Relaxed structures from a DFT study of a single Cu adatom at an A step (with a square microfacet), with W in every second site of its edge, of Cu(111)

They can include metastable forms and reference structures, such as a clean host or a free molecule. Learned potentials proposed many of the starting structures, and made any amorphous part.

A clean slab (Cu78W2), relaxed in r2SCAN+rVV10 with the first 40 atoms held:
80
Lattice="10.0709 0 0 0 10.3808 0 0 0 23.7" pbc="T T F"
Cu 0 1.221 2
Cu 2.518 1.221 2
Cu 5.036 1.221 2
Cu 7.553 1.221 2
Cu 1.259 9.465 2.432
Cu 3.777 9.465 2.432
Cu 6.294 9.465 2.432
Cu 8.812 9.465 2.432
Cu 0 7.328 2.864
Cu 2.518 7.328 2.864
Cu 5.036 7.328 2.864
Cu 7.553 7.328 2.864
Cu 1.259 5.19 3.295
Cu 3.777 5.19 3.295
Cu 6.294 5.19 3.295
Cu 8.812 5.19 3.295
Cu 0 3.053 3.727
Cu 2.518 3.053 3.727
Cu 5.036 3.053 3.727
Cu 7.553 3.053 3.727
Cu 1.259 0.916 4.159
Cu 3.777 0.916 4.159
Cu 6.294 0.916 4.159
Cu 8.812 0.916 4.159
Cu 0 9.16 4.591
Cu 2.518 9.16 4.591
Cu 5.036 9.16 4.591
Cu 7.553 9.16 4.591
Cu 1.259 7.022 5.022
Cu 3.777 7.022 5.022
Cu 6.294 7.022 5.022
Cu 8.812 7.022 5.022
Cu 0 4.885 5.454
Cu 2.518 4.885 5.454
Cu 5.036 4.885 5.454
Cu 7.553 4.885 5.454
Cu 1.259 2.748 5.886
Cu 3.777 2.748 5.886
Cu 6.294 2.748 5.886
Cu 8.812 2.748 5.886
Cu 0.005 0.594 6.312
Cu 2.513 0.593 6.312
Cu 5.041 0.593 6.312
Cu 7.548 0.594 6.312
Cu 3.777 8.83 6.742
Cu 8.812 8.83 6.742
Cu 1.259 8.864 6.77
Cu 6.294 8.864 6.77
Cu 0.002 6.701 7.171
Cu 2.516 6.701 7.171
Cu 5.038 6.701 7.171
Cu 7.551 6.701 7.171
Cu 1.259 4.559 7.607
Cu 3.777 4.563 7.603
Cu 6.294 4.559 7.607
Cu 8.812 4.563 7.603
Cu 0.006 2.401 8.004
Cu 2.512 2.401 8.004
Cu 5.041 2.401 8.004
Cu 7.548 2.401 8.004
Cu 3.777 0.232 8.475
Cu 8.812 0.232 8.475
Cu 1.259 0.283 8.613
Cu 6.294 0.283 8.613
Cu 2.522 8.522 8.901
Cu 5.032 8.522 8.901
Cu 7.557 8.522 8.901
Cu 10.067 8.522 8.901
Cu 1.259 6.414 9.302
Cu 3.777 6.405 9.31
Cu 6.294 6.414 9.302
Cu 8.812 6.405 9.31
Cu 2.532 4.303 9.771
Cu 5.021 4.303 9.771
Cu 7.568 4.303 9.771
Cu 10.057 4.303 9.771
Cu 1.259 2.273 10.141
Cu 6.294 2.273 10.141
W 3.777 2.057 10.186
W 8.812 2.057 10.186

A clean slab (Cu78W2), relaxed in PBEsol with the first 40 atoms held:
80
Lattice="10.08 0 0 0 10.3902 0 0 0 23.7213" pbc="T T F"
Cu 0 1.222 2.002
Cu 2.52 1.222 2.002
Cu 5.04 1.222 2.002
Cu 7.56 1.222 2.002
Cu 1.26 9.473 2.434
Cu 3.78 9.473 2.434
Cu 6.3 9.473 2.434
Cu 8.82 9.473 2.434
Cu 0 7.334 2.866
Cu 2.52 7.334 2.866
Cu 5.04 7.334 2.866
Cu 7.56 7.334 2.866
Cu 1.26 5.195 3.298
Cu 3.78 5.195 3.298
Cu 6.3 5.195 3.298
Cu 8.82 5.195 3.298
Cu 0 3.056 3.731
Cu 2.52 3.056 3.731
Cu 5.04 3.056 3.731
Cu 7.56 3.056 3.731
Cu 1.26 0.917 4.163
Cu 3.78 0.917 4.163
Cu 6.3 0.917 4.163
Cu 8.82 0.917 4.163
Cu 0 9.168 4.595
Cu 2.52 9.168 4.595
Cu 5.04 9.168 4.595
Cu 7.56 9.168 4.595
Cu 1.26 7.029 5.027
Cu 3.78 7.029 5.027
Cu 6.3 7.029 5.027
Cu 8.82 7.029 5.027
Cu 0 4.889 5.459
Cu 2.52 4.889 5.459
Cu 5.04 4.889 5.459
Cu 7.56 4.889 5.459
Cu 1.26 2.75 5.891
Cu 3.78 2.75 5.891
Cu 6.3 2.75 5.891
Cu 8.82 2.75 5.891
Cu 0.006 0.595 6.32
Cu 2.515 0.595 6.32
Cu 5.046 0.595 6.32
Cu 7.555 0.595 6.32
Cu 3.78 8.841 6.749
Cu 8.82 8.841 6.749
Cu 1.26 8.872 6.773
Cu 6.3 8.872 6.773
Cu 0.002 6.708 7.176
Cu 2.519 6.708 7.176
Cu 5.042 6.708 7.176
Cu 7.559 6.708 7.176
Cu 1.26 4.569 7.612
Cu 3.78 4.569 7.612
Cu 6.3 4.569 7.612
Cu 8.82 4.569 7.612
Cu 0.007 2.411 8.009
Cu 2.513 2.411 8.009
Cu 5.047 2.411 8.009
Cu 7.553 2.411 8.009
Cu 3.78 0.239 8.494
Cu 8.82 0.239 8.494
Cu 1.26 0.282 8.626
Cu 6.3 0.282 8.626
Cu 2.525 8.531 8.903
Cu 5.035 8.531 8.903
Cu 7.565 8.531 8.903
Cu 10.075 8.531 8.903
Cu 1.26 6.427 9.309
Cu 3.78 6.413 9.317
Cu 6.3 6.427 9.309
Cu 8.82 6.413 9.317
Cu 2.531 4.312 9.781
Cu 5.029 4.312 9.781
Cu 7.571 4.312 9.781
Cu 10.069 4.312 9.781
W 3.78 2.108 10.129
W 8.82 2.108 10.129
Cu 1.26 2.273 10.155
Cu 6.3 2.273 10.155

A clean slab (Cu78W2), relaxed in RPBE with the first 40 atoms held:
80
Lattice="10.3891 0 0 0 10.7089 0 0 0 24.4489" pbc="T T F"
Cu 0 1.26 2.063
Cu 2.597 1.26 2.063
Cu 5.195 1.26 2.063
Cu 7.792 1.26 2.063
Cu 1.299 9.764 2.509
Cu 3.896 9.764 2.509
Cu 6.493 9.764 2.509
Cu 9.091 9.764 2.509
Cu 0 7.559 2.954
Cu 2.597 7.559 2.954
Cu 5.195 7.559 2.954
Cu 7.792 7.559 2.954
Cu 1.299 5.354 3.4
Cu 3.896 5.354 3.4
Cu 6.493 5.354 3.4
Cu 9.091 5.354 3.4
Cu 0 3.15 3.845
Cu 2.597 3.15 3.845
Cu 5.195 3.15 3.845
Cu 7.792 3.15 3.845
Cu 1.299 0.945 4.29
Cu 3.896 0.945 4.29
Cu 6.493 0.945 4.29
Cu 9.091 0.945 4.29
Cu 0 9.449 4.736
Cu 2.597 9.449 4.736
Cu 5.195 9.449 4.736
Cu 7.792 9.449 4.736
Cu 1.299 7.244 5.181
Cu 3.896 7.244 5.181
Cu 6.493 7.244 5.181
Cu 9.091 7.244 5.181
Cu 0 5.04 5.627
Cu 2.597 5.04 5.627
Cu 5.195 5.04 5.627
Cu 7.792 5.04 5.627
Cu 1.299 2.835 6.072
Cu 3.896 2.835 6.072
Cu 6.493 2.835 6.072
Cu 9.091 2.835 6.072
Cu 0.005 0.611 6.507
Cu 2.592 0.611 6.507
Cu 5.2 0.611 6.507
Cu 7.787 0.611 6.507
Cu 1.299 9.145 6.978
Cu 3.896 9.114 6.952
Cu 6.493 9.145 6.978
Cu 9.091 9.114 6.952
Cu 0.001 6.912 7.391
Cu 2.596 6.912 7.391
Cu 5.196 6.912 7.391
Cu 7.791 6.912 7.391
Cu 1.299 4.704 7.846
Cu 3.896 4.705 7.841
Cu 6.493 4.704 7.846
Cu 9.091 4.705 7.841
Cu 0.007 2.475 8.252
Cu 2.591 2.475 8.252
Cu 5.202 2.475 8.252
Cu 7.785 2.475 8.252
Cu 3.896 0.248 8.755
Cu 9.091 0.248 8.755
Cu 1.299 0.292 8.884
Cu 6.493 0.292 8.884
Cu 2.602 8.791 9.17
Cu 5.19 8.791 9.17
Cu 7.797 8.791 9.17
Cu 10.385 8.791 9.17
Cu 1.299 6.617 9.588
Cu 3.896 6.607 9.597
Cu 6.493 6.617 9.588
Cu 9.091 6.607 9.597
Cu 2.615 4.44 10.085
Cu 5.177 4.44 10.085
Cu 7.81 4.44 10.085
Cu 10.371 4.44 10.085
W 3.896 2.169 10.443
W 9.091 2.169 10.443
Cu 1.299 2.352 10.458
Cu 6.493 2.352 10.458
